Relaxed structures: In0.5Al0.3125Ga0.1875As/In0.25Ga0.75As0.25Sb0.75 on InP(001)

Each layer is strained to the substrate's lattice, and an alloy is one quasirandom cell.

A superlattice of the two layers (Al9As32Ga22In17Sb16), relaxed in r2SCAN:
96
Lattice="8.3226 0 0 0 8.3226 0 0 0 36.4721" pbc="T T T"
Al 4.178 4.181 0.616
Al 4.143 8.281 0.601
Al 8.312 4.195 0.818
In 0.047 8.272 0.783
As 2.135 4.148 2.087
As 6.194 4.262 2.069
As 6.1 8.209 2.115
As 2.252 8.321 2.207
Al 2.143 2.106 3.547
Ga 2.144 6.201 3.529
In 6.179 2.091 3.571
Ga 6.177 6.217 3.556
As 0.007 6.237 4.829
As 0.116 2.072 4.934
As 4.152 6.133 5
As 4.037 2.183 5.106
In 0.042 4.192 6.486
Al 4.129 4.191 6.522
In 0.047 8.28 6.487
In 4.123 8.285 6.525
As 6.144 4.164 7.918
As 6.255 0.004 8.03
As 2.188 4.267 8.04
As 2.076 8.217 8.152
In 2.116 2.11 9.571
In 6.201 2.118 9.568
Ga 2.117 6.211 9.567
In 6.206 6.21 9.563
As 0.107 6.136 10.983
As 8.322 2.186 11.1
As 4.053 6.248 11.114
As 4.157 2.068 11.232
Al 0.047 4.198 12.487
Al 4.114 4.192 12.512
In 0.029 8.286 12.51
Al 4.126 8.286 12.564
As 6.251 4.274 13.769
As 2.07 4.163 13.945
As 6.157 8.221 13.971
As 2.16 0.006 14.069
In 6.242 2.167 15.346
Ga 6.238 6.163 15.335
Al 2.079 2.12 15.395
Ga 2.081 6.212 15.385
As 4.181 6.135 16.727
As 4.069 2.206 16.826
As 8.299 6.157 16.75
As 0.089 2.184 16.856
In 4.237 8.303 18.216
Ga 0.08 4.208 18.294
Ga 4.086 4.206 18.254
In 8.218 8.301 18.301
As 2.114 4.284 19.746
Sb 6.214 4.157 19.806
Sb 2.107 8.223 19.919
As 6.184 0.016 19.968
Ga 6.146 6.298 21.35
Ga 6.155 2.031 21.398
In 2.172 2.221 21.378
Ga 2.18 6.121 21.416
As 4.196 6.214 22.871
Sb 8.295 6.216 22.873
As 4.254 2.084 22.967
Sb 8.241 2.082 22.98
Ga 4.22 4.176 24.324
Ga 4.201 8.286 24.326
Ga 8.269 4.186 24.494
Ga 8.301 8.275 24.487
Sb 2.117 4.227 25.92
Sb 2.123 8.238 25.943
Sb 6.203 4.172 26.042
Sb 6.217 8.317 26.079
In 2.083 2.073 27.649
Ga 2.091 6.231 27.612
Ga 6.231 6.207 27.646
Ga 6.234 2.127 27.661
Sb 4.16 6.185 29.208
Sb 8.32 6.183 29.224
Sb 4.244 2.16 29.333
Sb 8.236 2.159 29.359
Ga 4.103 4.215 30.918
Ga 0.06 4.217 30.99
In 4.286 8.292 30.979
In 8.162 8.287 31.042
As 2.131 4.254 32.396
Sb 6.19 4.193 32.519
Sb 2.097 8.248 32.608
As 6.183 8.313 32.773
Ga 6.119 2.06 34.123
In 2.19 2.234 34.096
Ga 2.202 6.106 34.055
Ga 6.122 6.274 34.148
Sb 0.031 6.122 35.535
As 4.13 6.209 35.626
As 4.243 2.089 35.736
Sb 8.232 2.179 35.654
